Relaxed point defects in Zr4AlC3 (P63/mmc)

Each is one defect in a periodic cell, named by the atoms that it adds and removes. Nearby atoms may have rearranged, and its site needn't be the most stable one. Unless it was free, the lattice is the bulk crystal's, which may come from another functional.

Ta in place of one Zr atom (Al14C42TaZr55), relaxed in r2SCAN:
112
Lattice="-8.3513 -2.893 0 6.681 -5.7859 0 0 0 25.3003" pbc="T T T"
C -1.667 -8.677 0.002
C -3.337 -5.785 0.018
C 0.003 -5.781 0.02
C 3.342 -5.785 0.02
C -5.009 -2.891 0.018
C -1.666 -2.89 0.019
C 1.676 -2.893 0.02
Zr 1.669 -6.751 1.34
Zr -1.667 -6.744 1.32
Zr -6.674 -3.858 1.32
Zr -3.337 -3.856 1.342
Zr 3.348 -3.859 1.34
Zr 0.003 -3.85 1.34
Zr -1.671 -0.965 1.32
C -0.049 -7.741 2.809
C 5.066 -4.851 2.809
C -4.999 -4.828 2.808
C -1.665 -4.809 2.809
C 1.673 -4.82 2.809
C -3.348 -1.93 2.808
C 0.004 -1.867 2.809
Ta -8.348 -2.891 3.844
Zr -3.322 -5.795 3.98
Zr -0.008 -5.787 3.974
Zr 3.351 -5.792 3.974
Zr -5.025 -2.899 3.978
Zr -1.666 -2.872 3.98
Zr 1.677 -2.88 3.973
Al -1.647 -6.941 6.276
Al 1.671 -6.737 6.321
Al -3.346 -3.856 6.314
Al 0.022 -3.857 6.321
Al 3.331 -3.866 6.321
Al -6.852 -3.781 6.277
Al -1.516 -0.851 6.276
Zr -3.332 -5.794 8.674
Zr 0.001 -5.791 8.677
Zr 3.348 -5.783 8.678
Zr -8.35 -2.893 8.735
Zr -5.021 -2.894 8.675
Zr -1.665 -2.882 8.674
Zr 1.667 -2.888 8.679
C -5.006 -4.823 9.838
C -1.669 -4.817 9.836
C 1.671 -4.821 9.844
C -3.343 -1.93 9.838
C 0.007 -7.71 9.865
C 5.006 -4.818 9.865
C 0.001 -1.935 9.865
Zr -1.668 -6.745 11.331
Zr 1.672 -6.749 11.321
Zr -6.676 -3.859 11.331
Zr -3.339 -3.857 11.317
Zr 0.001 -3.857 11.321
Zr 3.341 -3.856 11.321
Zr -1.673 -0.965 11.331
C -3.34 -5.784 12.637
C 0.002 -5.785 12.639
C 3.341 -5.785 12.639
C -8.35 -2.892 12.641
C -5.008 -2.892 12.637
C -1.67 -2.894 12.637
C 1.671 -2.893 12.639
Zr 0.002 -7.714 13.954
Zr -5.009 -4.821 13.952
Zr -1.669 -4.82 13.952
Zr 1.672 -4.821 13.952
Zr 5.012 -4.82 13.954
Zr -3.34 -1.928 13.952
Zr 0.001 -1.928 13.954
C -1.669 -6.75 15.427
C 1.671 -6.75 15.426
C -6.68 -3.856 15.427
C -3.339 -3.857 15.426
C 0.001 -3.857 15.426
C 3.342 -3.856 15.426
C -1.669 -0.964 15.427
Zr -3.339 -5.785 16.593
Zr 0.001 -5.785 16.593
Zr 3.342 -5.785 16.593
Zr -8.35 -2.892 16.595
Zr -5.009 -2.892 16.593
Zr -1.669 -2.892 16.593
Zr 1.672 -2.892 16.593
Al 0.006 -7.71 18.979
Al -5.008 -4.821 18.979
Al -1.668 -4.819 18.979
Al 1.673 -4.82 18.979
Al 5.008 -4.819 18.979
Al -3.337 -1.927 18.979
Al 0.002 -1.933 18.979
Zr -3.337 -5.783 21.364
Zr 0.004 -5.783 21.365
Zr 3.343 -5.784 21.365
Zr -8.348 -2.891 21.362
Zr -5.007 -2.891 21.364
Zr -1.668 -2.891 21.365
Zr 1.674 -2.892 21.365
C -1.667 -6.748 22.528
C 1.673 -6.749 22.53
C -6.678 -3.855 22.528
C -3.337 -3.855 22.534
C 0.004 -3.855 22.531
C 3.345 -3.856 22.531
C -1.667 -0.962 22.529
Zr 0.003 -7.71 24.004
Zr -5.004 -4.821 24.006
Zr -1.667 -4.816 24.006
Zr 1.674 -4.82 24.011
Zr 5.012 -4.821 24.004
Zr -3.34 -1.929 24.006
Zr 0.005 -1.928 24.004

Ta in place of one Al atom (Al13C42TaZr56, net moment 1.1 μB), relaxed in r2SCAN:
112
Lattice="-8.3513 -2.893 0 6.681 -5.7859 0 0 0 25.3003" pbc="T T T"
Zr -1.67 -6.75 1.287
Zr 1.674 -6.75 1.316
Zr -6.679 -3.859 1.311
Zr -3.343 -3.854 1.316
Zr 0.001 -3.855 1.311
Zr 3.338 -3.858 1.311
Zr -1.672 -0.968 1.316
C 0.011 -7.719 2.744
C -1.672 -4.81 2.744
C 5.002 -4.829 2.744
C -5.022 -4.816 2.778
C 1.68 -4.815 2.778
C -3.341 -1.929 2.804
C 0.001 -1.941 2.778
Zr -1.671 -8.659 3.927
Zr -3.323 -5.795 3.927
Zr -0.017 -5.796 3.927
Zr 3.35 -5.772 3.968
Zr -5.027 -2.891 3.968
Zr -1.663 -2.908 3.968
Zr 1.67 -2.893 3.967
Ta -1.67 -6.75 6.325
Al 1.518 -6.675 6.325
Al -3.329 -4.027 6.325
Al -0.056 -4.021 6.325
Al 3.511 -3.824 6.325
Al -6.795 -3.727 6.325
Al -1.529 -0.87 6.325
Zr -1.671 -8.659 8.723
Zr -3.323 -5.795 8.723
Zr -0.017 -5.796 8.723
Zr 3.35 -5.772 8.682
Zr -5.027 -2.891 8.682
Zr -1.663 -2.908 8.682
Zr 1.67 -2.893 8.683
C -3.341 -1.929 9.846
C 0.011 -7.719 9.906
C -5.022 -4.816 9.872
C -1.672 -4.81 9.906
C 1.68 -4.815 9.872
C 5.002 -4.829 9.906
C 0.001 -1.941 9.872
Zr 1.674 -6.75 11.334
Zr -6.679 -3.859 11.339
Zr -3.343 -3.854 11.334
Zr 0.001 -3.855 11.339
Zr 3.338 -3.858 11.339
Zr -1.672 -0.968 11.334
Zr -1.67 -6.75 11.363
C -3.342 -5.784 12.659
C 0.002 -5.785 12.659
C 3.339 -5.788 12.658
C -5.009 -2.893 12.658
C -1.671 -2.891 12.658
C 1.67 -2.893 12.662
C -0.001 -0.002 12.659
Zr 0.001 -7.714 13.971
Zr -5.011 -4.821 13.967
Zr -1.671 -4.821 13.971
Zr 1.671 -4.822 13.967
Zr 5.011 -4.823 13.971
Zr -3.341 -1.929 13.963
Zr 0 -1.929 13.967
C -1.67 -6.75 15.44
C 1.669 -6.75 15.438
C -6.682 -3.857 15.44
C -3.34 -3.858 15.438
C 0 -3.858 15.44
C 3.341 -3.857 15.44
C -1.67 -0.964 15.438
Zr -3.341 -5.786 16.608
Zr 0 -5.785 16.608
Zr 3.34 -5.788 16.606
Zr -5.009 -2.892 16.606
Zr -1.672 -2.891 16.606
Zr 1.67 -2.893 16.605
Zr 0.001 0 16.608
Al 0.012 -7.718 18.975
Al -5.013 -4.819 18.975
Al -1.673 -4.81 18.975
Al 1.674 -4.821 18.975
Al 5.002 -4.83 18.975
Al -3.341 -1.929 18.975
Al -0.001 -1.932 18.975
Zr -3.341 -5.786 21.343
Zr 0 -5.785 21.343
Zr 3.34 -5.788 21.345
Zr -5.009 -2.892 21.345
Zr -1.672 -2.891 21.345
Zr 1.67 -2.893 21.345
Zr 0.001 0 21.343
C -1.67 -6.75 22.51
C 1.669 -6.75 22.512
C -6.682 -3.857 22.511
C -3.34 -3.858 22.512
C 0 -3.858 22.511
C 3.341 -3.857 22.511
C -1.67 -0.964 22.512
Zr 0.001 -7.714 23.98
Zr -5.011 -4.821 23.983
Zr -1.671 -4.821 23.98
Zr 1.671 -4.822 23.983
Zr 5.011 -4.823 23.98
Zr -3.341 -1.929 23.987
Zr 0 -1.929 23.983
C -3.342 -5.784 25.291
C 0.002 -5.785 25.291
C 3.339 -5.788 25.292
C -5.009 -2.893 25.292
C -1.671 -2.891 25.292
C 1.67 -2.893 25.288
C -0.001 -0.002 25.291

Ta in place of one C atom (Al14C41TaZr56), relaxed in r2SCAN:
112
Lattice="-8.3513 -2.893 0 6.681 -5.7859 0 0 0 25.3003" pbc="T T T"
C 1.672 -2.892 -0.002
Zr 1.672 -6.75 1.3
Zr -1.668 -6.749 1.299
Zr -6.678 -3.856 1.301
Zr -3.337 -3.856 1.3
Zr 0.001 -3.856 1.301
Zr 3.343 -3.857 1.301
Zr -1.669 -0.962 1.3
C 0.004 -7.714 2.771
C -5.009 -4.82 2.773
C -1.669 -4.819 2.771
C 1.673 -4.821 2.773
C 5.012 -4.822 2.771
C -3.338 -1.928 2.773
C 0.002 -1.928 2.773
Zr -1.668 -8.677 3.935
Zr -3.338 -5.785 3.935
Zr 0.001 -5.785 3.935
Zr 3.343 -5.784 3.938
Zr -5.009 -2.892 3.938
Zr -1.668 -2.892 3.938
Zr 1.672 -2.892 3.938
Al -1.668 -6.749 6.311
Al 1.658 -6.741 6.311
Al -6.684 -3.855 6.309
Al -3.338 -3.873 6.311
Al 0.003 -3.862 6.309
Al 3.347 -3.852 6.309
Al -1.653 -0.954 6.311
Zr -1.666 -8.674 8.683
Zr -3.336 -5.788 8.683
Zr -0.001 -5.785 8.683
Zr 3.345 -5.784 8.674
Zr -5.01 -2.891 8.674
Zr -1.668 -2.894 8.674
Zr 1.673 -2.892 8.669
C -5.007 -4.818 9.849
C 1.674 -4.823 9.849
C -0.001 -1.927 9.849
C 0.005 -7.711 9.855
C -1.671 -4.819 9.856
C 5.014 -4.824 9.856
C -3.338 -1.927 9.852
Zr -1.668 -6.749 11.334
Zr 1.675 -6.744 11.309
Zr -6.68 -3.856 11.305
Zr -3.343 -3.857 11.309
Zr 0.003 -3.857 11.306
Zr 3.343 -3.854 11.305
Zr -1.665 -0.967 11.309
C 3.37 -5.774 12.635
C -5.032 -2.873 12.635
C -1.672 -2.921 12.635
C 1.673 -2.891 12.605
C -1.668 -8.669 12.652
C -3.33 -5.789 12.652
C -0.005 -5.789 12.652
Zr -5.015 -4.808 13.923
Zr 1.687 -4.821 13.923
Zr -0.005 -1.939 13.923
Zr 0.024 -7.718 13.958
Zr -1.674 -4.8 13.959
Zr 4.998 -4.836 13.958
Zr -3.338 -1.927 13.953
C -6.669 -3.854 15.344
C 3.34 -3.865 15.344
C -0.004 -3.848 15.344
C 1.742 -6.7 15.409
C -3.414 -3.82 15.409
C -1.661 -1.047 15.409
Zr 1.673 -2.891 16.459
Zr 3.46 -5.76 16.552
Zr -1.706 -3.005 16.553
Zr -5.089 -2.802 16.552
Ta -1.668 -6.75 16.72
Zr -3.818 -5.534 16.87
Zr 0.459 -5.493 16.87
Zr 0.025 -0.541 16.872
Al -3.342 -1.927 18.906
Al -0.169 -7.581 18.979
Al -1.695 -5.037 18.979
Al 5.214 -4.737 18.979
Al -5.823 -4.402 18.962
Al 2.443 -4.324 18.962
Al 0.047 -2.843 18.962
Zr -3.37 -5.799 21.327
Zr 0.006 -5.751 21.327
Zr 3.37 -5.782 21.331
Zr -8.321 -2.911 21.327
Zr -5.025 -2.87 21.331
Zr -1.679 -2.917 21.33
Zr 1.672 -2.892 21.429
C -1.668 -6.749 22.492
C 1.676 -6.736 22.482
C -3.352 -3.859 22.482
C -0.011 -3.863 22.541
C 3.355 -3.864 22.541
C -6.678 -3.842 22.541
C -1.658 -0.973 22.482
Zr -0.003 -7.708 23.971
Zr -5.006 -4.815 23.987
Zr -1.671 -4.827 23.97
Zr 1.676 -4.826 23.987
Zr 5.02 -4.819 23.971
Zr -3.338 -1.927 23.97
Zr -0.004 -1.928 23.987
C -1.668 -8.676 25.292
C -3.337 -5.786 25.292
C 0 -5.786 25.292
C 3.346 -5.788 25.287
C -5.008 -2.887 25.287
C -1.673 -2.893 25.287
